Relaxed point defects in CaPt3O6 (Cmmm)

Each is one defect in a periodic cell, named by the atoms that it adds and removes. Nearby atoms may have rearranged, and its site needn't be the most stable one. Unless it was free, the lattice is the bulk crystal's, which may come from another functional.

One Ca vacancy (Ca7O48Pt24, charge -2), loosely relaxed in r2SCAN:
79
Lattice="-7.2288 0 6.4563 -7.2288 0 -6.4563 0 -10.1805 0" pbc="T T T"
Pt -7.228 -5.092 -6.455
O -7.228 -8.458 -4.879
O -7.228 -1.731 -4.857
Ca -7.228 -10.179 -3.459
O -9.35 -8.857 -3.252
O -5.107 -8.858 -3.252
O -8.717 -6.412 -3.227
O -5.74 -6.412 -3.226
Pt -7.228 -5.091 -3.224
Ca -3.614 -5.091 -3.229
O -8.717 -3.77 -3.235
O -5.74 -3.771 -3.235
O -9.349 -1.324 -3.246
O -5.107 -1.325 -3.245
O -7.228 -8.566 -1.657
O -7.228 -1.616 -1.652
Pt -5.431 -7.651 -1.625
Pt -12.652 -7.629 -1.595
Pt -9.024 -7.649 -1.624
Pt -1.807 -7.631 -1.595
O -10.823 -6.743 -1.61
O -3.634 -6.742 -1.61
O -10.822 -3.441 -1.615
O -3.634 -3.44 -1.615
Pt -12.651 -2.554 -1.595
Pt -1.804 -2.554 -1.595
Pt -9.025 -2.532 -1.625
Pt -5.433 -2.534 -1.625
O -9.351 -8.866 -0.003
O -5.106 -8.866 -0.003
O -12.322 -8.843 -0.004
O -2.134 -8.844 -0.003
O -12.952 -6.393 0.001
O -8.705 -6.429 0.002
O -5.752 -6.429 0.002
O -1.504 -6.393 0
Ca -10.814 -5.092 0
Pt -7.228 -5.092 -0.001
Ca -3.641 -5.092 0
O -12.952 -3.79 -0.004
O -8.704 -3.754 -0.006
O -5.752 -3.755 -0.005
O -1.504 -3.79 -0.004
O -12.322 -1.339 0.004
O -9.351 -1.316 0.003
O -5.105 -1.317 0.003
O -2.135 -1.339 0.004
Pt -10.857 -0.001 -0.005
Ca -7.227 -0.001 -0.001
Pt -3.6 -0.001 -0.005
O -7.228 -8.568 1.65
Pt -12.655 -7.626 1.594
Pt -9.021 -7.648 1.624
Pt -5.434 -7.648 1.624
Pt -1.8 -7.626 1.593
O -10.823 -6.744 1.615
O -3.633 -6.744 1.615
O -10.822 -3.439 1.609
O -3.634 -3.439 1.609
Pt -12.653 -2.557 1.594
Pt -1.804 -2.556 1.593
Pt -9.023 -2.535 1.622
Pt -5.435 -2.536 1.623
O -7.228 -1.615 1.655
O -9.35 -8.859 3.242
O -5.107 -8.858 3.243
O -8.717 -6.413 3.236
O -5.74 -6.412 3.235
Pt -7.229 -5.092 3.219
Ca -3.614 -5.091 3.227
O -8.717 -3.771 3.226
O -5.739 -3.771 3.227
O -9.35 -1.326 3.249
O -5.106 -1.326 3.248
Pt -10.843 -0.002 3.225
Pt -3.614 -0.001 3.229
Ca -7.229 -0.004 3.457
O -7.229 -8.451 4.854
O -7.228 -1.728 4.874

One Ca vacancy (Ca7O48Pt24, charge -1, atomic moments summing to 0.9 μB), loosely relaxed in r2SCAN:
79
Lattice="-7.2288 0 6.4563 -7.2288 0 -6.4563 0 -10.1805 0" pbc="T T T"
O -7.229 -8.434 -4.879
O -7.228 -1.738 -4.878
Ca -7.228 -0.001 -3.461
O -9.35 -8.859 -3.251
O -5.107 -8.859 -3.251
O -8.717 -6.411 -3.226
O -5.74 -6.411 -3.226
Pt -7.228 -5.091 -3.222
Ca -3.614 -5.092 -3.228
O -8.718 -3.772 -3.234
O -5.739 -3.772 -3.234
O -9.349 -1.324 -3.247
O -5.108 -1.324 -3.247
O -7.228 -8.563 -1.664
O -7.228 -1.626 -1.658
Pt -12.652 -7.624 -1.595
Pt -9.021 -7.648 -1.623
Pt -5.435 -7.648 -1.623
Pt -1.802 -7.623 -1.595
O -10.826 -6.754 -1.609
O -3.63 -6.754 -1.609
O -10.831 -3.421 -1.614
O -3.626 -3.422 -1.614
Pt -12.655 -2.559 -1.595
Pt -1.802 -2.558 -1.595
Pt -9.022 -2.534 -1.626
Pt -5.434 -2.534 -1.626
O -9.35 -8.867 -0.004
O -5.107 -8.867 -0.003
O -12.318 -8.843 -0.003
O -2.139 -8.843 -0.004
O -12.951 -6.39 0.003
O -8.706 -6.429 0.004
O -5.751 -6.429 0.005
O -1.505 -6.39 0.003
Ca -10.809 -5.092 0
Pt -7.228 -5.092 -0.002
Ca -3.647 -5.092 0
O -12.951 -3.794 -0.003
O -8.706 -3.755 -0.005
O -5.751 -3.754 -0.005
O -1.505 -3.793 -0.003
O -12.317 -1.341 0.003
O -9.349 -1.316 0.003
O -5.107 -1.316 0.003
O -2.139 -1.34 0.003
Pt -10.854 -0.002 -0.011
Ca -7.228 -0.001 0
Pt -3.602 -0.001 -0.012
Pt -9.023 -7.65 1.625
Pt -12.653 -7.626 1.594
Pt -5.434 -7.65 1.625
Pt -1.804 -7.626 1.594
O -10.83 -6.761 1.613
O -3.627 -6.76 1.614
O -10.827 -3.428 1.608
O -3.629 -3.428 1.608
Pt -12.654 -2.559 1.594
Pt -1.802 -2.559 1.594
Pt -9.021 -2.536 1.622
Pt -5.435 -2.535 1.622
O -7.228 -8.557 1.657
O -7.228 -1.62 1.664
O -9.349 -8.859 3.247
O -5.107 -8.859 3.247
O -8.718 -6.411 3.233
O -5.739 -6.411 3.234
Pt -7.228 -5.092 3.219
Ca -3.614 -5.091 3.228
O -8.717 -3.773 3.226
O -5.74 -3.773 3.225
Pt -10.843 -0.001 3.218
Pt -3.614 -0.002 3.216
O -9.349 -1.324 3.251
O -5.107 -1.325 3.251
Ca -7.229 -10.179 3.46
O -7.228 -8.442 4.874
O -7.229 -1.747 4.879
Pt -7.228 -5.092 6.454

One Pt vacancy (Ca8O48Pt23, charge -2), loosely relaxed in r2SCAN:
79
Lattice="-7.2288 0 6.4563 -7.2288 0 -6.4563 0 -10.1805 0" pbc="T T T"
O -7.23 -8.528 -4.845
O -7.228 -1.65 -4.841
O -5.106 -8.859 -3.253
O -8.725 -3.771 -3.25
Pt -10.843 -10.179 -3.2
O -9.352 -8.858 -3.215
O -8.73 -6.402 -3.249
O -5.733 -6.409 -3.209
Pt -7.229 -5.09 -3.23
O -5.728 -3.778 -3.211
O -9.351 -1.321 -3.208
O -5.106 -1.323 -3.245
Ca -7.228 0.001 -3.23
O -7.228 -8.529 -1.619
Pt -12.651 -7.631 -1.591
Pt -9.035 -7.63 -1.591
Pt -5.421 -7.646 -1.618
O -10.843 -6.732 -1.608
O -3.614 -6.749 -1.61
O -10.843 -3.446 -1.61
O -3.614 -3.431 -1.613
Pt -12.652 -2.549 -1.59
Pt -9.034 -2.549 -1.59
Pt -5.422 -2.537 -1.617
O -7.228 -1.651 -1.615
O -5.118 -8.876 -0.004
O -2.11 -8.876 -0.004
O -12.292 -8.799 -0.003
O -9.395 -8.798 -0.003
O -12.972 -6.396 0.001
O -8.714 -6.396 0.001
O -5.728 -6.42 0
O -1.5 -6.42 0
Ca -10.843 -5.09 -0.002
Pt -7.216 -5.091 -0.001
Ca -3.614 -5.09 -0.002
Pt -0.013 -5.09 -0.001
O -12.973 -3.785 -0.005
O -8.714 -3.785 -0.005
O -5.728 -3.761 -0.004
O -1.5 -3.761 -0.004
O -12.292 -1.381 -0.001
O -9.394 -1.381 -0.001
O -5.118 -1.305 0
O -2.11 -1.305 0
Ca -14.208 0.001 -0.002
Ca -7.478 0 -0.002
Pt -3.614 0 -0.001
O -7.228 -8.528 1.611
Pt -12.652 -7.631 1.586
Pt -9.035 -7.631 1.587
Pt -5.421 -7.644 1.613
Pt -1.808 -7.644 1.613
O -10.843 -6.733 1.606
O -3.614 -6.748 1.609
O -10.843 -3.448 1.604
O -3.614 -3.43 1.606
Pt -12.651 -2.55 1.587
Pt -9.034 -2.55 1.587
Pt -5.423 -2.536 1.613
Pt -1.806 -2.536 1.613
O -7.229 -1.65 1.615
O -9.352 -8.859 3.203
O -5.106 -8.858 3.241
O -8.725 -6.409 3.247
O -5.727 -6.402 3.207
Ca -10.843 -5.091 3.226
Pt -7.228 -5.09 3.229
Ca -3.614 -5.089 3.226
O -8.73 -3.778 3.245
O -5.732 -3.771 3.206
O -9.351 -1.323 3.211
O -5.106 -1.321 3.249
Pt -10.843 -0.002 3.197
Ca -7.229 0 3.226
O -7.229 -8.529 4.837
Pt -9.036 -7.645 4.838
Pt -9.035 -2.537 4.839
O -7.229 -1.651 4.841

One Pt vacancy (Ca8O48Pt23, charge -4), loosely relaxed in r2SCAN:
79
Lattice="-7.2288 0 6.4563 -7.2288 0 -6.4563 0 -10.1805 0" pbc="T T T"
O -7.363 -8.592 -4.849
Pt -9.025 -2.527 -4.843
Pt -5.424 -2.545 -4.844
O -7.219 -1.637 -4.842
Ca -7.113 -10.06 -3.265
Ca -3.731 -5.206 -3.261
Pt -3.617 -10.175 -3.167
O -9.372 -8.855 -3.225
O -8.715 -6.419 -3.222
Ca -10.84 -5.087 -3.218
Pt -7.228 -5.094 -3.176
O -8.741 -3.765 -3.249
O -5.759 -3.75 -3.224
O -9.322 -1.305 -3.218
O -5.086 -1.338 -3.218
O -5.106 -8.928 -3.071
O -5.742 -6.341 -3.066
O -10.838 -6.755 -1.662
O -7.237 -8.514 -1.569
Pt -9.037 -7.634 -1.616
Pt -5.422 -7.635 -1.599
Pt -1.81 -7.636 -1.616
O -3.61 -6.754 -1.563
O -10.847 -3.443 -1.601
O -3.618 -3.442 -1.632
Pt -9.039 -2.543 -1.616
Pt -5.422 -2.544 -1.619
Pt -1.809 -2.544 -1.615
O -7.228 -1.647 -1.63
O -12.334 -8.928 -0.165
O -12.969 -6.342 -0.159
Pt -10.846 -10.174 -0.058
Ca -14.344 -10.063 0.029
O -5.102 -8.881 0.022
O -2.143 -8.856 -0.014
O -9.36 -8.849 -0.009
O -8.703 -6.414 -0.007
O -5.742 -6.383 0.027
O -1.488 -6.418 -0.006
Ca -10.962 -5.209 0.034
Pt -7.238 -5.079 0.01
Ca -3.612 -5.086 -0.01
O -12.988 -3.751 -0.015
O -8.752 -3.784 -0.014
O -5.741 -3.762 0
O -1.517 -3.767 0.016
O -12.315 -1.338 -0.007
O -9.334 -1.323 0.019
O -5.105 -1.325 0.007
O -2.097 -1.307 -0.006
Ca -7.235 -0.002 -0.014
Pt -3.609 -0.009 0.008
O -7.201 -8.598 1.609
Pt -1.827 -7.651 1.611
Pt -9.017 -7.617 1.614
Pt -5.424 -7.633 1.612
O -10.711 -6.676 1.617
O -3.645 -6.672 1.616
O -10.855 -3.451 1.61
O -3.612 -3.422 1.613
Pt -9.047 -2.564 1.611
Pt -5.424 -2.545 1.612
O -7.234 -1.666 1.612
O -9.358 -8.852 3.228
O -5.104 -8.885 3.196
O -8.703 -6.414 3.24
O -5.744 -6.387 3.205
Pt -7.238 -5.08 3.216
O -8.749 -3.782 3.231
O -5.741 -3.763 3.218
O -9.329 -1.323 3.208
O -5.105 -1.327 3.224
Ca -7.234 -0.002 3.235
Pt -3.608 -0.01 3.216
O -7.237 -8.514 4.788
Pt -5.423 -7.635 4.825
Pt -5.423 -2.544 4.843
O -7.228 -1.647 4.857
Pt -7.229 -5.095 6.394

One Pt vacancy (Ca8O48Pt23, charge -1, atomic moments summing to 0.9 μB), loosely relaxed in r2SCAN:
79
Lattice="-7.2288 0 6.4563 -7.2288 0 -6.4563 0 -10.1805 0" pbc="T T T"
O -7.227 -8.524 -4.846
Pt -9.032 -2.539 -4.844
O -7.226 -1.656 -4.842
O -9.352 -8.857 -3.22
O -5.105 -8.859 -3.249
O -8.722 -6.409 -3.246
O -5.739 -6.415 -3.213
Pt -7.229 -5.09 -3.228
Ca -3.615 -5.091 -3.228
O -8.718 -3.765 -3.247
O -5.735 -3.771 -3.216
O -9.352 -1.322 -3.212
O -5.105 -1.324 -3.241
Ca -7.228 0.001 -3.23
Pt -3.614 -0.002 -3.223
O -7.231 -8.522 -1.619
Pt -12.647 -7.634 -1.591
Pt -9.04 -7.634 -1.591
Pt -5.422 -7.644 -1.617
O -3.614 -6.753 -1.611
O -10.843 -6.735 -1.611
O -10.843 -3.444 -1.613
O -3.614 -3.427 -1.614
Pt -12.648 -2.547 -1.59
Pt -9.038 -2.546 -1.59
Pt -5.424 -2.54 -1.616
O -7.231 -1.655 -1.615
O -5.118 -8.873 -0.004
O -2.111 -8.873 -0.004
O -12.283 -8.794 -0.003
O -9.403 -8.794 -0.003
O -12.972 -6.398 0
O -8.714 -6.398 0
O -5.73 -6.419 0
O -1.498 -6.419 0
Ca -10.843 -5.09 -0.002
Pt -7.218 -5.091 0.002
Ca -3.614 -5.09 -0.002
Pt -0.01 -5.09 0.002
O -12.972 -3.783 -0.005
O -8.714 -3.783 -0.005
O -5.73 -3.762 -0.005
O -1.498 -3.762 -0.005
O -12.283 -1.386 -0.001
O -9.403 -1.386 -0.001
O -5.118 -1.309 0
O -2.111 -1.309 0
Ca -14.208 0.001 -0.002
Ca -7.478 0.001 -0.002
Pt -3.614 0 0.001
O -7.23 -8.524 1.611
Pt -12.648 -7.633 1.586
Pt -9.038 -7.634 1.586
Pt -5.422 -7.642 1.612
Pt -1.806 -7.642 1.612
O -3.614 -6.752 1.609
O -10.843 -6.735 1.608
O -10.843 -3.444 1.606
O -3.614 -3.425 1.607
Pt -12.647 -2.547 1.586
Pt -9.038 -2.547 1.586
Pt -5.425 -2.539 1.612
O -7.232 -1.656 1.614
Pt -3.614 -10.179 3.225
O -9.353 -8.859 3.207
O -5.105 -8.858 3.236
O -8.718 -6.415 3.243
O -5.735 -6.409 3.21
Pt -7.229 -5.09 3.232
Ca -3.614 -5.089 3.223
O -8.722 -3.771 3.241
O -5.739 -3.766 3.21
O -9.352 -1.324 3.215
O -5.105 -1.322 3.244
Ca -7.229 0.001 3.226
O -7.226 -8.523 4.837
Pt -9.035 -7.644 4.839
Pt -9.033 -2.54 4.84
O -7.227 -1.655 4.841

One Pt vacancy (Ca8O48Pt23, charge -3, atomic moments summing to 0.9 μB), loosely relaxed in r2SCAN:
79
Lattice="-7.2288 0 6.4563 -7.2288 0 -6.4563 0 -10.1805 0" pbc="T T T"
O -7.339 -8.569 -4.847
Pt -9.026 -2.527 -4.844
Pt -5.423 -2.545 -4.844
O -7.22 -1.638 -4.844
Ca -7.135 -10.071 -3.265
Ca -3.713 -5.198 -3.263
Pt -3.615 -10.176 -3.158
O -9.366 -8.854 -3.228
O -8.717 -6.417 -3.218
Ca -10.844 -5.085 -3.221
Pt -7.231 -5.096 -3.168
O -8.732 -3.764 -3.25
O -5.761 -3.749 -3.225
O -9.325 -1.308 -3.22
O -5.085 -1.341 -3.218
O -5.114 -8.957 -3.026
O -5.742 -6.319 -3.025
O -10.837 -6.758 -1.661
O -7.238 -8.511 -1.571
Pt -9.038 -7.635 -1.616
Pt -5.424 -7.634 -1.599
Pt -1.808 -7.634 -1.616
O -3.61 -6.759 -1.566
O -10.846 -3.441 -1.603
O -3.618 -3.442 -1.633
Pt -9.037 -2.544 -1.616
Pt -5.423 -2.545 -1.618
Pt -1.809 -2.544 -1.617
O -7.229 -1.647 -1.629
O -12.333 -8.951 -0.204
O -12.961 -6.312 -0.205
Pt -10.844 -10.174 -0.062
Ca -14.363 -10.072 0.031
O -9.358 -8.852 -0.013
O -5.096 -8.876 0.014
O -2.137 -8.854 -0.012
O -8.709 -6.415 -0.004
O -5.746 -6.388 0.024
O -1.489 -6.416 -0.007
Ca -10.939 -5.197 0.034
Pt -7.241 -5.08 0.008
Ca -3.614 -5.085 -0.009
O -8.75 -3.781 -0.013
O -5.744 -3.763 0
O -1.512 -3.767 0.015
O -12.99 -3.747 -0.014
O -12.314 -1.34 -0.007
O -9.343 -1.325 0.018
O -5.101 -1.326 0.006
O -2.102 -1.311 -0.004
Ca -7.231 -0.003 -0.011
Pt -3.606 -0.008 0.013
O -7.204 -8.587 1.609
Pt -9.026 -7.622 1.614
Pt -5.423 -7.635 1.613
Pt -1.821 -7.648 1.611
O -10.736 -6.7 1.615
O -3.642 -6.681 1.616
O -10.855 -3.45 1.612
O -3.612 -3.421 1.612
Pt -9.047 -2.563 1.612
Pt -5.424 -2.545 1.612
O -7.235 -1.667 1.612
O -9.357 -8.853 3.233
O -5.099 -8.881 3.201
O -8.709 -6.415 3.236
O -5.75 -6.394 3.212
Pt -7.24 -5.082 3.212
O -8.744 -3.779 3.229
O -5.745 -3.763 3.219
O -9.334 -1.322 3.209
O -5.102 -1.326 3.223
Ca -7.232 -0.003 3.234
Pt -3.605 -0.008 3.219
O -7.236 -8.509 4.791
Pt -5.42 -7.636 4.826
Pt -5.424 -2.544 4.842
O -7.229 -1.646 4.858
Pt -7.23 -5.094 6.384

One interstitial Ca atom (Ca9O48Pt24, charge +1, atomic moments summing to 1 μB), loosely relaxed in r2SCAN:
81
Lattice="-7.2288 0 6.4563 -7.2288 0 -6.4563 0 -10.1805 0" pbc="T T T"
O -7.23 -8.507 -4.838
O -7.231 -1.674 -4.833
Ca -7.649 0 -3.376
O -5.008 -8.807 -3.307
O -5.737 -6.391 -3.27
O -5.738 -3.799 -3.281
O -5.008 -1.383 -3.299
O -9.448 -8.813 -3.239
O -8.724 -6.4 -3.215
Ca -10.848 -5.087 -3.221
Pt -7.231 -5.092 -3.247
O -8.72 -3.774 -3.216
O -9.451 -1.369 -3.223
O -7.202 -8.565 -1.62
Pt -9.05 -7.628 -1.621
Pt -5.392 -7.536 -1.615
O -10.843 -6.746 -1.618
O -3.592 -6.693 -1.612
O -3.592 -3.486 -1.622
O -10.843 -3.432 -1.616
Pt -9.05 -2.552 -1.613
Pt -5.392 -2.644 -1.621
O -7.202 -1.615 -1.615
Ca -5.547 0 -1.617
O -12.362 -8.852 -0.023
O -9.451 -8.811 -0.012
O -2.078 -8.84 0.024
O -12.974 -6.401 -0.022
O -8.721 -6.405 -0.018
O -5.738 -6.38 0.046
O -1.488 -6.404 0.004
Ca -10.848 -5.092 -0.013
Pt -7.231 -5.088 0.001
Ca -3.598 -5.086 0.02
O -12.974 -3.783 -0.027
O -8.725 -3.78 -0.019
O -5.737 -3.789 0.036
O -1.486 -3.771 -0.009
O -9.448 -1.367 0.005
O -12.363 -1.331 -0.01
O -2.082 -1.342 0.027
Ca -14.414 -0.001 -0.017
Pt -10.905 0 -0.014
Ca -7.649 -10.179 0.141
Pt -3.52 -10.179 0.141
O -5.008 -8.796 0.064
O -5.008 -1.372 0.073
O -7.231 -8.505 1.599
Pt -12.654 -7.614 1.578
Pt -9.04 -7.606 1.607
Pt -5.428 -7.609 1.642
Pt -1.811 -7.605 1.614
O -10.848 -6.732 1.595
O -3.62 -6.73 1.631
O -10.849 -3.45 1.591
O -3.619 -3.447 1.628
Pt -12.657 -2.571 1.579
Pt -9.039 -2.575 1.609
Pt -5.425 -2.565 1.643
Pt -1.81 -2.574 1.615
O -7.231 -1.672 1.603
Pt -10.748 -0.001 3.08
Ca -7.186 -10.179 3.239
O -9.311 -8.838 3.196
O -5.135 -8.849 3.231
O -8.714 -6.409 3.231
O -5.745 -6.397 3.249
Ca -10.827 -5.093 3.202
Pt -7.233 -5.09 3.235
O -8.716 -3.775 3.218
O -5.745 -3.779 3.243
O -9.307 -1.339 3.199
O -5.134 -1.327 3.245
Pt -3.677 0.001 3.234
O -7.233 -8.514 4.838
Pt -9.029 -7.626 4.843
Pt -5.43 -7.627 4.837
Pt -9.029 -2.554 4.836
Pt -5.431 -2.553 4.841
O -7.233 -1.665 4.84
Pt -7.234 -5.09 6.434

One interstitial Pt atom (Ca8O48Pt25, charge +2), loosely relaxed in r2SCAN:
81
Lattice="-7.2288 0 6.4563 -7.2288 0 -6.4563 0 -10.1805 0" pbc="T T T"
O -7.231 -1.647 -4.881
O -7.188 -8.515 -4.82
Pt -8.988 -7.627 -4.825
Pt -9.028 -2.546 -4.829
O -5.084 -1.122 -3.573
O -5.734 -3.802 -3.532
O -5.041 -8.776 -3.291
O -5.719 -6.404 -3.256
Pt -7.222 -5.104 -3.336
O -8.74 -3.81 -3.263
Pt -10.808 -10.161 -3.229
O -9.293 -8.871 -3.238
O -8.699 -6.423 -3.204
O -9.341 -1.342 -3.203
Ca -7.222 -0.041 -3.215
O -7.184 -8.539 -1.621
Pt -8.998 -7.651 -1.619
Pt -12.625 -7.614 -1.62
Pt -5.389 -7.61 -1.619
O -10.806 -6.757 -1.616
O -3.59 -6.734 -1.617
O -3.64 -3.7 -1.614
O -10.917 -3.424 -1.619
Pt -5.695 -3.291 -1.617
Pt -9.084 -2.608 -1.618
Pt -1.862 -2.547 -1.616
O -7.24 -1.95 -1.622
Pt -4.626 -1.092 -1.618
O -12.334 -1.256 -0.075
Ca -14.416 -10.15 -0.007
Pt -10.808 -10.159 -0.011
O -9.293 -8.87 -0.006
O -12.293 -8.828 -0.018
O -5.044 -8.78 0.047
O -2.031 -8.83 0.002
O -12.973 -6.39 -0.026
O -8.706 -6.417 -0.032
O -5.72 -6.406 0.024
O -1.489 -6.409 0
Ca -10.854 -5.089 -0.023
O -12.994 -3.767 -0.047
O -8.741 -3.806 0.024
O -1.513 -3.753 -0.009
O -9.34 -1.34 -0.031
Ca -7.223 -0.042 -0.023
Pt -7.222 -5.105 0.097
Ca -3.574 -5.134 0.059
O -2.104 -1.291 0.081
Pt -3.535 -10.069 0.239
O -5.729 -3.812 0.295
O -5.082 -1.13 0.34
O -10.84 -3.397 1.55
Pt -12.646 -2.505 1.486
O -7.191 -8.516 1.575
Pt -12.63 -7.602 1.584
Pt -8.99 -7.625 1.585
Pt -5.402 -7.607 1.633
O -10.809 -6.754 1.56
Pt -9.031 -2.541 1.594
O -7.23 -1.65 1.646
O -3.58 -6.758 1.666
O -3.609 -3.401 1.668
Pt -5.415 -2.51 1.734
Pt -10.762 -10.066 2.99
Ca -7.185 -10.152 3.225
O -9.253 -8.833 3.21
O -5.066 -8.831 3.231
O -8.72 -6.405 3.221
O -5.749 -6.392 3.247
Ca -10.808 -5.128 3.163
Ca -3.63 -5.092 3.243
O -8.742 -3.749 3.225
O -9.331 -1.292 3.153
Pt -7.252 -5.079 3.258
O -5.766 -3.769 3.267
O -5.105 -1.259 3.3
O -7.2 -8.489 4.834
Pt -9.008 -7.613 4.835
Pt -5.465 -2.526 4.839
O -7.302 -1.641 4.84
Pt -7.249 -5.079 6.421

One interstitial Pt atom (Ca8O48Pt25, charge +4), loosely relaxed in r2SCAN:
81
Lattice="-7.2288 0 6.4563 -7.2288 0 -6.4563 0 -10.1805 0" pbc="T T T"
O -7.241 -8.492 -4.834
Pt -9.042 -2.576 -4.826
Pt -5.455 -2.551 -4.85
O -7.243 -1.678 -4.817
Ca -7.563 -10.17 -3.306
O -4.973 -8.789 -3.291
O -5.752 -6.376 -3.255
O -9.437 -8.815 -3.234
O -8.737 -6.4 -3.221
Pt -7.251 -5.089 -3.215
O -8.738 -3.781 -3.211
O -5.754 -3.797 -3.242
O -9.431 -1.365 -3.213
O -4.967 -1.381 -3.241
O -7.209 -8.474 -1.628
Pt -9.064 -7.614 -1.626
Pt -5.387 -7.504 -1.632
O -10.865 -6.747 -1.614
O -3.586 -6.685 -1.617
O -3.584 -3.497 -1.619
O -10.864 -3.431 -1.622
Pt -5.385 -2.678 -1.606
Pt -9.063 -2.564 -1.61
Pt -1.807 -2.544 -1.609
O -7.206 -1.706 -1.605
Pt -5.357 -0.002 -1.608
Ca -14.418 -10.174 -0.008
Pt -10.897 -10.176 -0.001
O -12.361 -8.838 -0.019
O -9.435 -8.812 -0.022
O -4.964 -8.797 0.007
O -2.065 -8.839 0.034
O -12.976 -6.396 -0.028
O -8.739 -6.397 -0.024
O -5.754 -6.384 0.005
O -1.488 -6.41 -0.011
Ca -10.861 -5.083 -0.009
Pt -7.251 -5.091 -0.014
Ca -3.588 -5.09 0.028
Pt -0.005 -5.087 -0.004
O -12.984 -3.764 -0.001
O -8.737 -3.778 -0.014
O -5.75 -3.805 0.018
O -1.483 -3.764 0.001
O -9.44 -1.365 -0.001
O -12.365 -1.329 0.007
O -4.961 -1.397 0.055
O -2.062 -1.345 0.056
Ca -7.574 -0.007 0.07
Pt -3.472 -0.007 0.192
O -7.245 -8.503 1.582
Pt -12.678 -7.615 1.582
Pt -9.043 -7.603 1.591
Pt -5.457 -7.629 1.615
Pt -1.818 -7.604 1.614
O -3.641 -6.759 1.62
O -10.861 -6.749 1.591
O -10.868 -3.421 1.602
O -3.633 -3.43 1.63
Pt -9.047 -2.574 1.608
Pt -5.45 -2.564 1.638
O -7.241 -1.685 1.597
Pt -10.705 -10.172 3.036
O -5.136 -8.852 3.213
O -9.294 -8.834 3.166
O -8.71 -6.415 3.22
O -5.756 -6.415 3.22
Ca -10.815 -5.091 3.193
Pt -7.232 -5.092 3.232
Ca -3.633 -5.096 3.23
O -8.714 -3.768 3.232
O -5.746 -3.783 3.247
O -9.296 -1.339 3.189
O -5.131 -1.341 3.238
Ca -7.19 -0.006 3.228
Pt -3.665 -0.003 3.221
O -7.24 -8.516 4.828
Pt -9.037 -7.635 4.83
Pt -5.438 -7.628 4.827
Pt -5.438 -2.551 4.849
O -7.239 -1.663 4.848

One interstitial Pt atom (Ca8O48Pt25, charge -2), loosely relaxed in r2SCAN:
81
Lattice="-7.2288 0 6.4563 -7.2288 0 -6.4563 0 -10.1805 0" pbc="T T T"
O -7.288 -8.523 -4.894
O -7.209 -1.737 -4.89
Pt -9.047 -7.596 -4.814
O -5.216 -9.304 -3.868
O -5.706 -4.021 -3.522
O -5.01 -1.552 -3.479
O -5.769 -6.621 -3.264
Pt -7.222 -5.208 -3.314
Ca -3.687 -5.165 -3.253
O -8.686 -3.812 -3.262
Ca -7.321 -0.013 -3.279
Pt -10.823 -10.153 -3.162
O -9.332 -8.838 -3.19
O -8.77 -6.408 -3.17
Ca -10.857 -5.043 -3.205
O -9.338 -1.325 -3.239
O -3.633 -3.45 -1.676
Pt -9.02 -2.559 -1.65
Pt -5.4 -2.536 -1.722
O -7.219 -8.534 -1.597
Pt -1.853 -7.657 -1.607
Pt -9.02 -7.62 -1.585
O -10.855 -6.752 -1.616
O -3.633 -6.73 -1.56
O -10.855 -3.427 -1.619
Pt -1.854 -2.522 -1.627
O -7.22 -1.646 -1.638
Pt -4.967 -0.003 -1.615
Pt -5.397 -7.648 -1.514
O -13 -3.858 -0.158
O -12.345 -8.908 -0.092
O -8.77 -3.771 -0.064
O -12.323 -1.351 -0.058
Pt -10.824 -0.026 -0.074
Ca -7.323 -10.166 0.044
O -9.339 -8.854 0.005
O -13.008 -6.38 -0.015
O -8.686 -6.368 0.029
O -1.558 -6.403 0.006
Ca -10.857 -5.136 -0.03
Ca -3.687 -5.015 0.018
O -1.553 -3.764 -0.022
O -5.769 -3.56 0.03
O -9.333 -1.342 -0.044
Ca -14.42 -0.032 0.001
O -2.051 -8.835 0.056
Pt -7.222 -4.973 0.078
O -2.148 -1.285 0.093
O -5.008 -8.627 0.245
O -5.706 -6.16 0.285
Pt -3.554 -10.042 0.429
O -5.216 -0.873 0.634
Pt -12.686 -7.709 1.519
O -10.83 -3.524 1.538
Pt -12.662 -2.697 1.464
Pt -9.036 -7.619 1.611
O -10.877 -6.805 1.562
Pt -9.047 -2.583 1.579
Pt -1.806 -2.562 1.611
O -7.209 -8.441 1.655
O -3.601 -6.654 1.683
O -3.648 -3.373 1.659
Pt -5.458 -2.47 1.702
O -7.288 -1.655 1.659
Pt -5.432 -7.483 1.758
Pt -10.785 -0.137 2.793
O -9.378 -8.895 3.13
Ca -7.191 -10.146 3.22
O -8.781 -6.416 3.244
O -8.786 -3.775 3.215
O -5.78 -3.799 3.236
O -9.282 -1.344 3.166
O -5.094 -8.829 3.28
Pt -7.296 -5.074 3.287
O -5.117 -1.271 3.313
O -5.771 -6.321 3.379
O -7.256 -8.532 4.84
Pt -5.448 -2.558 4.811
O -7.257 -1.647 4.837
Pt -5.447 -7.621 4.866
Pt -7.296 -5.106 6.39
